Relaxed structures: Fm-3m Rb2Te(110) on I-42d CuInSe2(110)

2 cells of Rb2Te(110) on 2 of CuInSe2(110), with [001] along [1-10]; the film is strained by −3.3% and −3.6% in the plane and +3.3% along its normal. The learned potential PET-MAD placed the film on the substrate, for up to three pairs of terminations. DFT then relaxed up to 6 Å on each side of the interface, with the rest of the substrate held and the rest of the film rigid, and the same atoms of each slab alone.

The interface (22 Cu, 22 In, 24 Rb, 44 Se and 12 Te atoms), relaxed in r2SCAN+rVV10:
124
Lattice="4.7131 6.689 0 -9.4933 6.689 0 0 0 51.84" pbc="T T F"
Se -6.941 7.616 6.54
Se 0.162 7.616 6.54
Se -2.388 4.078 6.707
Se -4.778 10.767 6.707
In -9.012 6.515 7.411
In -1.908 6.515 7.411
Cu -6.826 9.763 7.428
Cu 0.277 9.763 7.428
Cu -6.184 6.815 8.649
Cu 0.919 6.815 8.649
Se -5.91 4.343 8.752
Se 1.193 4.343 8.752
In -1.187 3.265 8.854
In -3.577 9.954 8.854
Se -3.761 7.378 8.984
Se 3.342 7.378 8.984
Se -7.209 7.451 10.753
Se -0.106 7.451 10.753
In -4.744 3.377 10.876
In 2.359 3.377 10.876
Cu -2.399 6.683 10.86
Cu 4.705 6.683 10.86
Se -2.302 4.273 11.01
Se -4.692 10.962 11.01
Se -1.115 0.937 12.801
Se -3.506 7.626 12.801
Cu -1.195 3.345 12.924
In -5.942 6.689 12.924
In 1.161 6.689 12.924
Cu -3.585 10.034 12.924
Se 1.099 4.08 13.048
Se -1.291 10.769 13.048
Se -2.453 4.08 14.846
Se -4.843 10.769 14.846
In 0 0 14.97
Cu -4.747 3.344 14.97
Cu 2.357 3.344 14.97
In -2.39 6.689 14.97
Se -7.057 7.626 15.094
Se 0.046 7.626 15.094
Se -5.862 4.282 16.892
Se 1.241 4.282 16.892
In -1.195 3.345 17.016
Cu -5.942 6.689 17.016
Cu 1.161 6.689 17.016
In -3.585 10.034 17.016
Se -3.648 7.424 17.139
Se 3.455 7.424 17.139
Se -7.199 7.424 18.938
Se -0.096 7.424 18.938
Cu 0 0 19.061
In -4.747 3.344 19.061
In 2.357 3.344 19.061
Cu -2.39 6.689 19.061
Se -2.31 4.282 19.185
Se -4.701 10.971 19.185
Se -1.115 0.937 20.983
Se -3.506 7.626 20.983
Cu -1.195 3.345 21.107
In -5.942 6.689 21.107
In 1.161 6.689 21.107
Cu -3.585 10.034 21.107
Se 1.099 4.08 21.231
Se -1.291 10.769 21.231
Se -2.437 4.063 23.033
Se -4.907 10.775 22.956
In -0.002 0.003 23.141
In -2.395 6.661 23.139
Cu -4.747 3.407 23.192
Se 0.018 7.672 23.225
Cu -7.174 9.966 23.164
Se -7.055 7.576 23.308
Cu 1.14 6.618 25.044
In -3.512 9.989 24.99
Se 1.248 4.238 25.097
Se -5.834 4.308 25.159
In -1.224 3.382 25.251
Se -3.778 7.403 25.255
Se 3.413 7.448 25.286
Cu -6.187 6.72 25.421
Cu -8.977 6.622 26.535
Cu -2.083 6.452 26.562
Se 0.069 7.161 27.076
Se -4.488 11.01 27.126
In 2.483 3.625 27.342
Se -2.562 4.23 27.348
In -0.298 9.689 27.3
Se -7.113 7.683 27.414
Rb -2.254 1.593 29.4
Rb -4.638 8.345 29.494
Rb -7.848 5.637 29.917
Rb -0.799 5.575 29.888
Te 2.618 4.733 29.96
Te -1.211 9.396 29.972
Te -1.545 3.625 32.959
Rb 4.249 6.873 32.957
Te -6.259 7.013 32.972
Rb -2.646 7.151 32.962
Rb 1.949 3.551 33.13
Rb -5.012 3.745 33.128
Rb -2.683 2.031 36.074
Rb -0.396 5.279 36.072
Te 3.189 5.33 36.076
Rb -7.43 5.375 36.074
Rb -5.143 8.624 36.072
Te -1.558 8.675 36.076
Te -1.541 3.658 39.175
Rb 2.046 3.703 39.173
Te -6.288 7.002 39.175
Rb -2.7 7.048 39.173
Rb 4.334 6.952 39.172
Rb -0.413 10.296 39.172
Rb -2.683 2.032 42.227
Rb -0.398 5.278 42.229
Rb -7.43 5.377 42.227
Rb -5.144 8.623 42.229
Te 3.183 5.329 42.325
Te -1.564 8.674 42.325
Te -1.547 3.656 45.234
Te -6.293 7 45.234
Rb -0.322 0.348 45.34
Rb 1.98 3.612 45.339
Rb -5.069 3.692 45.34
Rb -2.766 6.957 45.339

The strained slab of Fm-3m Rb2Te(110) alone (24 Rb and 12 Te atoms), relaxed in r2SCAN+rVV10:
36
Lattice="4.7131 6.689 0 -9.4933 6.689 0 0 0 28.8" pbc="T T F"
Rb -0.354 5.366 6.681
Rb 1.94 8.623 6.7
Rb -5.107 8.708 6.681
Rb -2.802 11.971 6.689
Te 3.164 5.323 6.79
Te -1.586 8.671 6.799
Te -1.558 3.66 9.705
Te -6.311 7.002 9.709
Rb 2.031 3.697 9.8
Rb -2.724 7.046 9.803
Rb 4.316 6.955 9.791
Rb -0.427 10.296 9.801
Rb -2.689 2.031 12.853
Rb -0.402 5.28 12.852
Te 3.183 5.331 12.855
Rb -7.435 5.376 12.853
Rb -5.148 8.625 12.852
Te -1.563 8.675 12.855
Te -1.547 3.658 15.955
Rb 2.041 3.704 15.953
Te -6.293 7.003 15.955
Rb -2.706 7.048 15.953
Rb 4.328 6.952 15.951
Rb -0.418 10.297 15.951
Rb -2.688 2.033 19.006
Rb -0.403 5.279 19.008
Rb -7.435 5.378 19.006
Rb -5.15 8.623 19.008
Te 3.178 5.33 19.105
Te -1.569 8.675 19.105
Te -1.552 3.656 22.014
Te -6.299 7.001 22.014
Rb -0.328 0.348 22.119
Rb 1.975 3.613 22.119
Rb -5.075 3.693 22.119
Rb -2.771 6.958 22.119
